Relaxed point defects in Cu2CdSnS4 (I-42m)

Each is one defect in a periodic cell, named by the atoms that it adds and removes. Nearby atoms may have rearranged, and its site needn't be the most stable one. Unless it was free, the lattice is the bulk crystal's, which may come from another functional.

Cu in place of one S atom (Cd6Cu13S23Sn6, charge -4, atomic moments summing to 0.8 μB), loosely relaxed in r2SCAN:
48
Lattice="2.791 -8.3731 -5.4411 2.791 8.3731 -5.4411 8.3731 -2.791 5.4411" pbc="T T T"
Cd 5.556 -0.018 -10.774
S 6.911 -0.991 -8.894
Cu 5.518 -2.664 -8.041
Cu 6.484 0.987 -7.697
S 9.821 -1.479 -7.179
S 6.95 -4.214 -7.059
S 4.155 4.285 -6.99
S 4.001 -1.526 -6.727
Cd 8.164 2.192 -6.176
Sn 5.617 -5.568 -5.506
Cd 8.324 -2.662 -5.544
Sn 5.536 0.14 -5.516
Cd 2.858 2.799 -5.431
Sn 11.16 -0.256 -5.279
Sn 5.484 5.507 -5.081
S 7.173 3.83 -4.189
S 7.134 -6.845 -4.079
S 9.668 1.434 -4.099
S 4.37 -4.127 -3.952
S 9.841 -4.1 -3.976
S 6.9 -1.341 -3.932
S 4.094 1.329 -3.784
S 12.903 -1.505 -3.412
Cu 2.757 -5.166 -2.887
Cu 8.308 5.379 -2.937
Cu 8.4 0.022 -2.829
Cu 11.016 2.73 -2.791
Cu 5.638 2.789 -2.832
Cu 8.458 -5.499 -2.737
Cu 5.937 -8.108 -2.634
Cu 11.188 -2.821 -2.569
Cu 5.64 -2.737 -2.624
Cu 2.727 -0.093 -2.603
S 9.61 -7.093 -1.54
S 7.052 -4.167 -1.511
S 4.07 -1.549 -1.453
S 9.717 -1.388 -1.516
S 1.363 1.442 -1.487
S 7.055 1.434 -1.518
S 9.721 4.165 -1.477
Cd 5.594 -0.113 -0.125
Sn 8.381 -2.822 -0.039
Sn 8.354 2.818 0.01
Cd 10.934 -5.758 0.089
S 7.023 -1.482 1.487
S 9.734 1.499 1.528
S 9.637 -4.146 1.581
Cu 8.332 0.022 2.705

Cu in place of one Cd atom (Cd5Cu13S24Sn6, charge -1), loosely relaxed in r2SCAN:
48
Lattice="2.791 -8.3731 -5.4411 2.791 8.3731 -5.4411 8.3731 -2.791 5.4411" pbc="T T T"
Cu 5.6 -2.758 -8.205
Cu 8.304 -0.053 -8.203
Cu 5.556 2.749 -8.212
S 6.896 -4.249 -6.969
S 4.226 -1.35 -6.959
S 9.802 -1.35 -6.976
S 6.923 1.343 -6.954
S 4.251 4.227 -6.973
Sn 5.523 -5.644 -5.475
Cd 8.361 -2.813 -5.465
Sn 11.206 -0.063 -5.418
Sn 5.565 0.002 -5.434
Cd 8.364 2.783 -5.415
Sn 5.525 5.63 -5.409
S 12.632 -1.469 -4.044
S 4.101 7.036 -4.036
S 6.904 -6.932 -3.92
S 4.235 -4.245 -3.93
S 9.82 -4.241 -3.936
S 6.934 -1.345 -3.925
S 4.209 1.337 -3.898
S 9.855 1.349 -3.919
S 6.928 4.271 -3.913
Cu 11.21 -2.767 -2.788
Cu 8.367 -5.588 -2.729
Cu 5.581 -2.794 -2.727
Cu 8.381 0.014 -2.729
Cu 5.582 2.802 -2.731
Cu 11.136 2.838 -2.655
Cu 8.421 5.568 -2.681
Cu 2.738 0.03 -2.641
S 9.71 -7.047 -1.523
S 7.02 -4.146 -1.515
S 4.141 -1.451 -1.507
S 9.743 -1.456 -1.544
S 7.046 1.472 -1.514
S 1.311 1.327 -1.404
S 9.845 4.26 -1.407
Cd 11.148 -5.599 -0.007
Sn 8.382 -2.787 -0.008
Cu 0.005 -0.007 -0.008
Cd 5.585 0.023 -0.003
Cd 11.165 0.012 -0.007
Sn 8.447 2.843 -0.024
S 9.727 -4.135 1.531
S 7.035 -1.436 1.51
S 9.712 1.436 1.529
Cu 8.418 -0.044 2.751

Cu in place of one Sn atom (Cd6Cu13S24Sn5, charge -3), relaxed in r2SCAN:
48
Lattice="2.791 -8.3731 -5.4411 2.791 8.3731 -5.4411 8.3731 -2.791 5.4411" pbc="T T T"
Cd 5.578 -0.003 -10.817
Cu 5.539 -2.757 -8.084
Cu 8.317 0.022 -8.088
Cu 5.63 2.753 -8.098
S 6.952 -4.243 -6.962
S 9.814 -1.359 -6.955
S 4.224 4.22 -6.953
S 4.324 -1.246 -6.918
S 6.841 1.257 -6.908
Cd 2.918 -2.667 -5.529
Cu 5.573 0.001 -5.475
Cd 8.26 2.672 -5.523
Sn 5.582 -5.552 -5.441
Cd 8.245 -2.682 -5.351
Cd 2.901 2.66 -5.353
Sn 5.58 5.571 -5.435
S 6.817 -1.257 -3.988
S 4.324 1.239 -3.98
S 6.932 -6.942 -3.939
S 4.213 -4.23 -3.928
S 9.81 -4.194 -3.935
S 12.504 -1.316 -3.903
S 9.801 1.349 -3.914
S 6.938 4.214 -3.917
S 4.246 6.912 -3.883
Cu 5.639 -2.768 -2.784
Cu 8.31 -0.058 -2.786
Cu 2.825 0.052 -2.777
Cu 5.535 2.73 -2.787
Cu 8.373 -5.567 -2.729
Cu 11.219 -2.809 -2.674
S 7.038 1.443 -1.559
S 9.736 -7.001 -1.505
S 7 -4.158 -1.495
S 4.127 -1.473 -1.547
S 9.729 -1.434 -1.522
S 1.428 1.432 -1.491
S 9.726 4.138 -1.488
Cd 5.571 0.002 -0.064
Sn 8.364 -8.36 -0.003
Sn 8.395 -2.809 -0.027
Sn 8.35 2.77 0.026
S 9.726 -4.14 1.526
S 7.024 -1.441 1.491
S 9.754 1.435 1.508
Cu 8.376 -5.585 2.719
Cu 5.58 -2.793 2.718
Cu 8.376 0.011 2.712

Cu in place of one Sn atom (Cd6Cu13S24Sn5, charge -2, atomic moments summing to 0.9 μB), relaxed in r2SCAN:
48
Lattice="2.791 -8.3731 -5.4411 2.791 8.3731 -5.4411 8.3731 -2.791 5.4411" pbc="T T T"
Cd 5.584 0 -10.834
Cu 5.54 -2.758 -8.082
Cu 8.323 0.035 -8.098
Cu 5.637 2.763 -8.109
S 6.949 -4.244 -6.963
S 9.81 -1.352 -6.954
S 4.314 -1.253 -6.913
S 6.842 1.265 -6.905
S 4.228 4.213 -6.949
Cd 2.897 -2.682 -5.525
Cu 5.581 -0.001 -5.461
Cd 8.267 2.686 -5.518
Sn 5.58 -5.566 -5.443
Cd 8.248 -2.679 -5.366
Cd 2.898 2.659 -5.363
Sn 5.574 5.566 -5.426
S 6.806 -1.244 -3.975
S 4.341 1.222 -3.974
S 6.934 -6.938 -3.938
S 4.221 -4.227 -3.94
S 9.804 -4.193 -3.939
S 12.512 -1.316 -3.909
S 9.801 1.349 -3.921
S 6.933 4.214 -3.915
S 4.243 6.919 -3.887
Cu 5.636 -2.761 -2.781
Cu 8.309 -0.059 -2.779
Cu 2.834 0.044 -2.772
Cu 5.529 2.726 -2.775
Cu 8.375 -5.565 -2.728
Cu 11.216 -2.809 -2.68
Cu 11.17 2.782 -2.72
Cu 8.367 5.579 -2.72
S 9.73 -7.007 -1.51
S 6.999 -4.152 -1.505
S 4.121 -1.481 -1.533
S 9.725 -1.441 -1.524
S 1.436 1.432 -1.511
S 7.041 1.448 -1.537
S 9.729 4.138 -1.494
Cd 5.569 -0.004 -0.053
Sn 8.367 -8.361 -0.001
Sn 8.381 -2.809 -0.019
Sn 8.363 2.783 0.024
S 9.722 -4.144 1.518
S 7.022 -1.441 1.497
S 9.76 1.434 1.505
Cu 8.377 0.016 2.71

Cd in place of one S atom (Cd7Cu12S23Sn6, charge +2), relaxed in r2SCAN:
48
Lattice="2.791 -8.3731 -5.4411 2.791 8.3731 -5.4411 8.3731 -2.791 5.4411" pbc="T T T"
Cu 5.559 -2.771 -8.111
Cd 7.139 1.562 -7.472
S 6.929 -4.236 -6.961
S 4.27 -1.352 -6.889
S 9.796 -1.427 -6.901
S 4.158 4.223 -6.925
Sn 5.574 -5.61 -5.517
Sn 5.665 0.086 -5.458
Cd 2.779 -2.774 -5.419
Cd 2.749 2.746 -5.359
Cd 8.31 -2.834 -5.349
S 6.94 -6.878 -3.887
S 4.278 -4.275 -3.885
S 9.839 -4.218 -3.882
S 12.481 -1.401 -3.93
S 6.894 -1.341 -3.89
S 4.239 1.324 -3.898
S 9.803 1.272 -3.874
S 6.859 4.231 -3.877
S 4.219 6.917 -3.93
Cu 5.944 -8.675 -3.068
Cu 2.463 -5.253 -3.085
Cu 8.43 -5.56 -2.685
Cu 5.596 -2.788 -2.695
Cu 2.778 -0.008 -2.739
Cu 8.331 -0.038 -2.677
Cu 5.552 2.756 -2.689
Cu 11.124 2.774 -2.728
Cu 8.35 5.559 -2.715
Cu 11.197 -2.828 -2.609
S 1.42 1.416 -1.555
S 9.731 -7.041 -1.504
S 7.023 -4.147 -1.519
S 4.128 -1.448 -1.536
S 9.726 -1.449 -1.507
S 7.007 1.431 -1.499
S 9.686 4.106 -1.523
Sn 8.361 -8.38 -0.021
Sn 2.793 -2.808 -0.037
Sn 8.388 -2.769 0.015
Cd 5.596 -0.033 -0.004
Sn 8.35 2.775 0.029
Cd 5.785 -5.382 0.271
S 9.694 -4.158 1.542
S 7.01 -1.458 1.543
S 9.717 1.459 1.55
Cu 8.365 0.003 2.709
Cd 8.348 -2.821 5.386

Cd in place of one S atom (Cd7Cu12S23Sn6, charge -2), loosely relaxed in r2SCAN:
48
Lattice="2.791 -8.3731 -5.4411 2.791 8.3731 -5.4411 8.3731 -2.791 5.4411" pbc="T T T"
S 6.794 -0.794 -8.854
Cu 5.524 -2.61 -8.064
Cd 6.989 1.397 -7.503
S 6.927 -4.179 -7.087
S 9.881 -1.508 -7.016
S 4.233 4.085 -7.005
S 3.982 -1.439 -6.829
Sn 5.628 -5.575 -5.553
Sn 11.036 0.005 -5.49
Sn 5.485 0.087 -5.458
Cd 13.942 -2.791 -5.431
Cd 8.241 -2.747 -5.445
Cd 2.848 2.764 -5.376
Sn 5.324 5.496 -5.101
S 7.158 -6.85 -4.097
S 4.303 -4.235 -3.957
S 9.822 -4.162 -3.998
S 12.396 -1.369 -3.983
S 9.704 1.324 -3.955
S 6.817 -1.403 -3.884
S 7.089 4.044 -3.934
S 4.1 1.286 -3.754
Cu 2.499 -5.263 -3.23
Cu 6.149 -8.522 -3.065
Cu 8.307 -0.069 -2.757
Cu 5.591 2.75 -2.777
Cu 8.471 -5.528 -2.726
Cu 11.122 -2.789 -2.655
Cu 11.139 2.612 -2.706
Cu 5.534 -2.832 -2.606
Cu 2.739 -0.164 -2.591
S 9.684 -7.084 -1.549
S 7.124 -4.122 -1.529
S 9.722 -1.389 -1.488
S 1.409 1.419 -1.526
S 7.033 1.41 -1.514
S 9.807 4.051 -1.48
S 4.025 -1.624 -1.408
Cd 5.53 -5.666 -0.237
Cd 5.591 -0.179 -0.153
Sn 8.429 -2.812 0.006
Sn 8.364 2.77 0
Cd 11.024 -5.671 0.078
S 7.056 -1.467 1.508
S 9.754 1.508 1.546
S 9.642 -4.201 1.6
Cu 5.68 -2.944 2.661
Cu 8.404 0.006 2.675

Cd in place of one S atom (Cd7Cu12S23Sn6, charge -4), loosely relaxed in r2SCAN:
48
Lattice="2.791 -8.3731 -5.4411 2.791 8.3731 -5.4411 8.3731 -2.791 5.4411" pbc="T T T"
S 6.52 -0.631 -8.79
Cu 4.96 3.177 -8.348
Cu 5.331 -2.578 -8.053
Cd 7.108 1.558 -7.656
S 9.903 -1.547 -6.996
S 3.851 -1.435 -6.782
S 4.196 4.289 -6.615
Cd 8.13 -2.897 -5.668
Sn 5.887 -5.267 -5.556
Sn 5.538 0.085 -5.574
Cd 2.819 -8.163 -5.483
Sn 10.987 0.012 -5.487
Cd 2.786 2.769 -5.244
Sn 5.67 5.719 -4.912
S 7.061 -7.067 -4
S 9.711 -4.211 -4.047
S 6.879 -1.469 -3.997
S 7.26 3.959 -3.992
S 12.3 -1.329 -3.935
S 9.754 1.333 -3.86
S 4.081 -4.423 -3.785
S 4.126 1.21 -3.823
Cu 5.987 -8.83 -3.154
Cu 5.612 2.661 -2.89
Cu 8.432 -5.683 -2.792
Cu 5.588 -2.976 -2.795
Cu 8.295 -0.116 -2.779
Cu 11.009 -2.826 -2.712
Cu 2.813 -0.185 -2.557
Cu 11.167 2.638 -2.58
S 4.386 4.526 -2.359
S 7.202 -4.146 -1.584
S 6.998 1.395 -1.565
S 9.705 -7.098 -1.484
S 4.219 -1.645 -1.546
S 1.573 1.494 -1.482
S 9.719 -1.383 -1.446
S 9.811 4.111 -1.394
Cd 5.665 -5.748 -0.264
Cd 5.575 -0.153 -0.124
Sn 8.425 -2.84 0.021
Sn 8.313 2.768 -0.027
Cd 11.042 -5.737 0.218
S 7.082 -1.464 1.521
S 9.633 1.518 1.572
S 9.638 -4.191 1.661
Cu 5.71 -2.95 2.665
Cu 8.434 -0.04 2.777

Cd in place of one S atom (Cd7Cu12S23Sn6, charge +1, atomic moments summing to 0.7 μB), relaxed in r2SCAN:
48
Lattice="2.791 -8.3731 -5.4411 2.791 8.3731 -5.4411 8.3731 -2.791 5.4411" pbc="T T T"
Cu 5.557 -2.783 -8.111
Cd 7.217 1.626 -7.396
S 6.932 -4.238 -6.959
S 4.193 -1.401 -6.92
S 9.797 -1.422 -6.902
S 4.18 4.229 -6.908
Sn 5.57 -5.603 -5.51
Sn 5.636 0.065 -5.527
Sn 11.131 0.004 -5.446
Sn 5.591 5.562 -5.439
Cd 8.287 -2.808 -5.345
Cd 2.79 2.739 -5.344
S 6.976 -6.883 -3.938
S 4.271 -4.239 -3.92
S 9.822 -4.221 -3.909
S 12.481 -1.381 -3.918
S 6.869 -1.34 -3.89
S 4.231 1.29 -3.884
S 9.797 1.293 -3.867
S 6.877 4.216 -3.865
S 4.219 6.925 -3.902
Cu 5.956 -8.654 -3.069
Cu 2.49 -5.251 -3.07
Cu 8.421 -5.562 -2.68
Cu 5.594 -2.793 -2.679
Cu 8.334 -0.052 -2.691
Cu 2.774 -0.024 -2.714
Cu 5.541 2.743 -2.691
Cu 11.124 2.766 -2.705
Cu 8.355 5.554 -2.71
Cu 11.171 -2.822 -2.649
S 9.71 -7.055 -1.511
S 7.077 -4.102 -1.511
S 4.122 -1.466 -1.523
S 9.75 -1.427 -1.502
S 1.412 1.417 -1.536
S 7.023 1.43 -1.514
S 9.698 4.114 -1.506
Cd 11.117 -5.572 0.012
Sn 8.414 -2.756 0.02
Cd 5.61 -0.04 -0.03
Sn 8.351 2.772 0.024
Cd 11.141 5.561 -0.022
Cd 5.731 -5.439 0.157
S 7.011 -1.458 1.541
S 9.717 1.452 1.541
S 9.686 -4.159 1.558
Cu 8.367 0.002 2.711

Cd in place of one S atom (Cd7Cu12S23Sn6, charge -1, atomic moments summing to 0.8 μB), loosely relaxed in r2SCAN:
48
Lattice="2.791 -8.3731 -5.4411 2.791 8.3731 -5.4411 8.3731 -2.791 5.4411" pbc="T T T"
S 6.776 -0.933 -8.878
Cu 5.497 -2.669 -8.02
Cd 7.009 1.339 -7.502
S 6.914 -4.207 -7.034
S 9.865 -1.493 -6.983
S 4.199 4.18 -6.971
S 3.969 -1.456 -6.815
Sn 5.617 -5.606 -5.528
Sn 5.506 0.017 -5.497
Sn 11.054 0.001 -5.465
Cd 8.275 -2.779 -5.425
Cd 13.933 -2.792 -5.43
Cd 2.828 2.774 -5.391
Sn 5.45 5.644 -5.253
S 7.124 -6.887 -4.059
S 9.816 -4.192 -3.956
S 9.697 1.331 -3.962
S 4.298 -4.27 -3.931
S 6.833 -1.4 -3.9
S 12.412 -1.364 -3.938
S 7.004 4.129 -3.938
S 4.17 1.304 -3.836
Cu 6.103 -8.596 -3.101
Cu 2.492 -5.267 -3.135
Cu 8.302 -0.056 -2.761
Cu 5.576 2.782 -2.767
Cu 8.462 -5.56 -2.699
Cu 2.774 -0.086 -2.668
Cu 11.098 2.655 -2.729
Cu 5.616 -2.869 -2.628
Cu 11.125 -2.79 -2.644
S 9.697 -7.106 -1.529
S 7.115 -4.165 -1.498
S 4.122 -1.548 -1.544
S 9.712 -1.39 -1.496
S 1.421 1.407 -1.53
S 7.036 1.446 -1.531
S 9.771 4.084 -1.491
Cd 5.471 -5.649 -0.188
Cd 5.629 -0.133 -0.152
Sn 8.421 -2.804 0.003
Sn 8.366 2.778 0.011
Cd 11.017 -5.689 0.107
S 7.041 -1.465 1.504
S 9.748 1.486 1.545
S 9.646 -4.18 1.596
Cu 5.648 -2.914 2.658
Cu 8.402 -0.01 2.678

Cd in place of one S atom (Cd7Cu12S23Sn6, charge -3, atomic moments summing to 0.8 μB), loosely relaxed in r2SCAN:
48
Lattice="2.791 -8.3731 -5.4411 2.791 8.3731 -5.4411 8.3731 -2.791 5.4411" pbc="T T T"
S 6.646 -0.713 -8.905
Cu 5.398 -2.563 -8.137
Cd 7.061 1.479 -7.612
S 9.907 -1.555 -6.971
S 3.905 -1.477 -6.815
S 4.208 4.245 -6.683
Sn 5.833 -5.302 -5.59
Cd 8.112 -2.861 -5.607
Sn 5.511 0.064 -5.575
Sn 11.023 -0.001 -5.477
Cd 2.773 2.754 -5.284
Cd 2.69 -2.948 -5.23
Sn 5.556 5.585 -4.87
S 7.073 -7 -4.018
S 9.717 -4.195 -4.04
S 6.8 -1.445 -3.951
S 7.28 3.96 -4.01
S 12.334 -1.355 -3.927
S 9.76 1.311 -3.879
S 4.145 -4.366 -3.757
S 4.145 1.222 -3.829
Cu 6.057 -8.739 -3.082
Cu 2.259 -5.226 -2.967
Cu 5.673 2.667 -2.922
Cu 8.425 -5.641 -2.771
Cu 8.291 -0.124 -2.783
Cu 11.039 -2.849 -2.69
Cu 5.515 -2.887 -2.632
Cu 11.179 2.634 -2.611
Cu 2.793 -0.116 -2.531
S 4.391 4.477 -2.291
S 7.174 -4.117 -1.57
S 7.012 1.386 -1.553
S 9.692 -7.076 -1.484
S 9.717 -1.406 -1.467
S 1.51 1.524 -1.513
S 4.077 -1.611 -1.421
S 9.81 4.09 -1.425
Cd 5.683 -5.77 -0.287
Cd 11.167 -10.977 -0.074
Cd 5.573 -0.137 -0.111
Sn 8.424 -2.833 0.029
Sn 8.309 2.783 -0.032
S 7.062 -1.463 1.509
S 9.647 1.519 1.54
S 9.657 -4.184 1.646
Cu 5.703 -2.944 2.67
Cu 8.384 -0.003 2.729

Cd in place of one Cu atom (Cd7Cu11S24Sn6, charge +1), relaxed in r2SCAN:
48
Lattice="2.791 -8.3731 -5.4411 2.791 8.3731 -5.4411 8.3731 -2.791 5.4411" pbc="T T T"
Cu 5.581 -2.787 -8.164
S 6.948 -4.228 -6.994
S 9.793 -1.372 -6.986
S 4.256 -1.33 -6.985
S 7.06 1.241 -6.836
S 4.106 4.344 -6.835
Sn 5.631 -5.604 -5.501
Cd 8.367 -2.802 -5.441
Sn 5.566 -0.054 -5.381
Cd 8.427 2.822 -5.355
S 4.353 -4.094 -4.041
S 12.397 -1.485 -4.045
S 6.924 -6.927 -3.922
S 9.788 -4.254 -3.921
S 6.965 -1.355 -3.89
S 4.249 1.348 -3.9
S 9.845 1.321 -3.89
S 6.929 4.239 -3.896
S 4.213 6.941 -3.925
Cu 5.613 -8.413 -2.781
Cd 2.789 -5.583 -2.729
Cu 8.36 -5.594 -2.719
Cu 5.645 -2.752 -2.652
Cu 11.107 -2.848 -2.688
Cu 2.789 0.004 -2.727
Cu 8.384 0.002 -2.703
Cu 5.597 2.783 -2.715
S 9.71 -7.045 -1.537
S 7.034 -4.162 -1.497
S 4.136 -1.441 -1.523
S 9.728 -1.449 -1.509
S 7.032 1.437 -1.525
S 1.439 1.45 -1.545
S 9.686 4.131 -1.544
Sn 8.313 -8.365 -0.056
Cd 11.115 -5.534 -0.083
Sn 2.826 -2.751 0.048
Sn 8.368 -2.784 0.006
Cd 5.594 0.004 -0.004
Sn 8.363 2.79 0.002
Cd 11.104 -0.04 0.081
S 9.73 -4.136 1.515
S 7.024 -1.439 1.525
S 9.703 1.467 1.547
Cu 8.337 -5.53 2.679
Cu 5.581 -2.778 2.711
Cu 8.371 0.002 2.71
Cd 8.403 -2.848 5.352

Cd in place of one Sn atom (Cd7Cu12S24Sn5, charge -2), loosely relaxed in r2SCAN:
48
Lattice="2.791 -8.3731 -5.4411 2.791 8.3731 -5.4411 8.3731 -2.791 5.4411" pbc="T T T"
Cd 5.567 -0.005 -10.817
Cu 5.569 -2.802 -8.165
S 6.932 -4.224 -6.955
S 4.192 -1.382 -7.045
S 9.812 -1.356 -6.969
S 6.967 1.386 -7.042
S 4.221 4.226 -6.956
Cd 2.841 -2.731 -5.508
Cd 8.312 2.719 -5.48
Sn 5.575 -5.556 -5.443
Cd 8.295 -2.726 -5.399
Cd 5.577 -0.005 -5.446
Sn 11.145 0.003 -5.447
Cd 2.858 2.714 -5.387
Sn 5.581 5.563 -5.436
S 6.962 -6.926 -3.972
S 9.792 -4.225 -3.957
S 4.222 -4.208 -3.938
S 12.482 -1.327 -3.909
S 9.817 1.352 -3.912
S 6.948 4.232 -3.915
S 4.252 6.915 -3.902
S 6.964 -1.381 -3.838
S 4.204 1.379 -3.834
Cu 5.588 -8.364 -2.731
Cu 2.791 -5.57 -2.728
Cu 8.373 -5.576 -2.728
Cu 5.607 -2.813 -2.708
Cu 11.151 -2.795 -2.727
Cu 2.774 0.013 -2.718
Cu 8.378 -0.003 -2.719
Cu 5.583 2.803 -2.724
Cu 11.164 2.791 -2.718
S 9.713 -7.03 -1.519
S 7.03 -4.17 -1.478
S 4.123 -1.472 -1.53
S 9.741 -1.442 -1.501
S 1.407 1.433 -1.478
S 7.043 1.457 -1.538
S 9.726 4.14 -1.496
Cd 5.588 -0.009 -0.063
Sn 8.399 -2.804 -0.008
Sn 8.363 2.781 0.015
S 9.723 -4.15 1.531
S 7.028 -1.444 1.497
S 9.723 1.418 1.492
Cu 5.589 -2.787 2.718
Cu 8.373 0 2.717

Cd in place of one Sn atom (Cd7Cu12S24Sn5, charge -1, atomic moments summing to 0.9 μB), loosely relaxed in r2SCAN:
48
Lattice="2.791 -8.3731 -5.4411 2.791 8.3731 -5.4411 8.3731 -2.791 5.4411" pbc="T T T"
Cd 5.571 -0.003 -10.824
Cu 5.563 -2.8 -8.164
S 6.931 -4.22 -6.958
S 4.19 -1.383 -7.045
S 9.807 -1.353 -6.971
S 6.967 1.389 -7.043
S 4.22 4.221 -6.953
Cd 2.832 -2.736 -5.504
Cd 5.581 0 -5.452
Sn 11.145 0.005 -5.451
Cd 8.315 2.723 -5.476
Sn 5.573 -5.562 -5.446
Cd 8.301 -2.724 -5.402
Cd 2.858 2.72 -5.381
Sn 5.582 5.56 -5.435
S 6.962 -6.923 -3.973
S 9.792 -4.225 -3.955
S 4.224 -4.209 -3.941
S 12.483 -1.327 -3.913
S 9.816 1.349 -3.913
S 6.944 4.229 -3.914
S 4.253 6.916 -3.906
S 6.96 -1.378 -3.838
S 4.208 1.372 -3.833
Cu 5.592 -8.354 -2.734
Cu 2.793 -5.567 -2.728
Cu 8.373 -5.573 -2.725
Cu 5.61 -2.808 -2.713
Cu 11.151 -2.797 -2.725
Cu 2.78 0.014 -2.714
Cu 8.378 -0.017 -2.715
Cu 5.577 2.794 -2.718
Cu 11.166 2.787 -2.715
S 9.711 -7.03 -1.524
S 7.026 -4.169 -1.483
S 4.121 -1.476 -1.529
S 9.745 -1.446 -1.496
S 1.409 1.433 -1.487
S 7.047 1.455 -1.529
S 9.731 4.144 -1.5
Cd 5.587 -0.014 -0.058
Sn 8.388 -2.808 -0.002
Sn 8.372 2.79 0.012
S 9.723 -4.151 1.528
S 7.026 -1.444 1.498
S 9.72 1.42 1.494
Cu 5.585 -2.788 2.72
Cu 8.372 0.002 2.72

Sn in place of one S atom (Cd6Cu12S23Sn7, charge -2), relaxed in r2SCAN:
48
Lattice="2.791 -8.3731 -5.4411 2.791 8.3731 -5.4411 8.3731 -2.791 5.4411" pbc="T T T"
Cd 5.589 0.02 -10.737
Cu 5.559 -2.715 -8.121
Sn 6.988 1.422 -7.335
S 9.858 -1.508 -7.07
S 6.914 -4.227 -6.969
S 4.081 4.262 -7.022
S 4.151 -1.389 -6.884
Sn 5.573 -5.565 -5.454
Cd 8.314 -2.723 -5.45
Sn 11.037 -0.068 -5.467
Sn 5.627 0.049 -5.44
Cd 2.87 2.748 -5.384
Cd 8.324 2.75 -5.407
Sn 5.484 5.457 -5.393
S 7.07 -6.894 -4.044
S 4.258 -4.117 -4.001
S 9.838 -4.168 -3.938
S 12.509 -1.252 -3.906
S 9.819 1.35 -3.869
S 4.298 6.956 -3.859
S 6.892 -1.408 -3.836
S 4.171 1.28 -3.805
S 6.926 4.208 -3.837
Cu 5.864 -8.47 -2.883
Cu 2.652 -5.3 -2.878
Cu 8.381 -0.043 -2.755
Cu 8.411 -5.533 -2.734
Cu 11.24 -2.767 -2.708
Cu 5.566 2.745 -2.692
Cu 5.597 -2.839 -2.617
Cu 2.747 -0.078 -2.629
S 9.647 -7.08 -1.543
S 7.079 -4.159 -1.462
S 4.091 -1.551 -1.465
S 9.782 -1.414 -1.514
S 1.402 1.43 -1.476
S 7.072 1.43 -1.527
S 9.75 4.169 -1.418
Cd 11.04 -5.611 -0.055
Cd 5.602 -0.082 -0.099
Sn 8.433 -2.776 -0.034
Sn 8.362 2.789 0.028
S 9.701 -4.137 1.539
S 7.067 -1.443 1.484
S 9.741 1.458 1.531
Cu 5.7 -2.867 2.635
Cu 8.287 -5.497 2.692
Cu 8.38 0.011 2.717

Sn in place of one S atom (Cd6Cu12S23Sn7, charge -1, atomic moments summing to 0.6 μB), loosely relaxed in r2SCAN:
48
Lattice="2.791 -8.3731 -5.4411 2.791 8.3731 -5.4411 8.3731 -2.791 5.4411" pbc="T T T"
Cd 5.577 0.009 -10.798
Cu 5.561 -2.72 -8.118
Sn 7.02 1.433 -7.356
S 6.916 -4.222 -6.976
S 9.819 -1.442 -6.996
S 4.152 4.227 -6.959
S 4.164 -1.384 -6.884
Sn 5.57 -5.568 -5.471
Sn 11.049 0 -5.46
Cd 8.303 -2.767 -5.413
Sn 5.641 0.06 -5.44
Cd 2.832 2.737 -5.354
Cd 8.319 2.728 -5.427
Sn 5.566 5.475 -5.408
S 7.072 -6.868 -4.04
S 4.269 -4.123 -3.989
S 12.464 -1.289 -3.95
S 9.838 -4.181 -3.925
S 9.796 1.338 -3.858
S 4.28 6.917 -3.92
S 6.896 -1.393 -3.841
S 4.196 1.284 -3.815
S 6.938 4.21 -3.846
Cu 5.911 -8.511 -3.002
Cu 2.616 -5.289 -2.984
Cu 8.41 -5.525 -2.709
Cu 11.217 -2.777 -2.691
Cu 2.747 -0.063 -2.659
Cu 8.366 -0.045 -2.714
Cu 5.569 2.762 -2.699
Cu 11.108 2.8 -2.71
Cu 5.607 -2.829 -2.624
S 9.665 -7.066 -1.539
S 4.103 -1.519 -1.485
S 9.77 -1.425 -1.494
S 1.405 1.429 -1.496
S 7.056 1.441 -1.518
S 9.739 4.143 -1.461
S 7.074 -4.15 -1.449
Cd 5.622 -0.073 -0.082
Cd 11.057 -5.581 -0.043
Sn 8.415 -2.78 0.001
Sn 8.366 2.79 0.028
S 7.039 -1.449 1.518
S 9.737 1.464 1.543
S 9.688 -4.156 1.559
Cu 5.637 -2.835 2.706
Cu 8.378 0.008 2.714

Sn in place of one Cu atom (Cd6Cu11S24Sn7, charge +3), loosely relaxed in r2SCAN:
48
Lattice="2.791 -8.3731 -5.4411 2.791 8.3731 -5.4411 8.3731 -2.791 5.4411" pbc="T T T"
Cu 5.584 -2.796 -8.163
S 6.939 -4.214 -6.983
S 9.79 -1.37 -6.978
S 4.263 -1.35 -6.989
S 7.011 1.29 -6.884
S 4.142 4.305 -6.87
Sn 5.67 -5.662 -5.536
Cd 8.375 -2.812 -5.431
Sn 5.498 -0.08 -5.343
S 4.321 -4.123 -3.997
S 12.429 -1.455 -4.005
S 6.941 -6.925 -3.911
S 9.82 -4.235 -3.922
S 6.955 -1.358 -3.896
S 9.807 1.297 -3.886
S 4.243 1.369 -3.882
S 6.925 4.221 -3.87
S 4.218 6.926 -3.91
Cu 5.614 -8.402 -2.781
Sn 2.78 -5.573 -2.739
Cu 8.381 -5.577 -2.736
Cu 11.137 -2.847 -2.688
Cu 5.638 -2.744 -2.659
Cu 2.779 0.015 -2.731
Cu 8.356 -0.016 -2.679
Cu 5.588 2.792 -2.679
S 9.732 -7.044 -1.574
S 1.424 1.452 -1.553
S 7.04 -4.157 -1.518
S 9.726 -1.463 -1.525
S 4.137 -1.42 -1.534
S 7.032 1.445 -1.523
S 9.699 4.128 -1.536
Sn 8.29 -8.301 -0.099
Cd 11.06 -5.494 -0.108
Cd 0.075 -0.095 -0.114
Sn 8.363 -2.782 0.006
Cd 5.621 0.004 -0.003
Sn 8.37 2.781 0.002
Cd 5.672 -5.497 0.108
Sn 2.896 -2.716 0.081
Cd 11.049 -0.088 0.107
S 9.716 -4.138 1.528
S 7.021 -1.45 1.525
S 9.716 1.471 1.546
Cu 8.317 -5.557 2.677
Cu 5.579 -2.785 2.706
Cu 8.378 -0.005 2.672
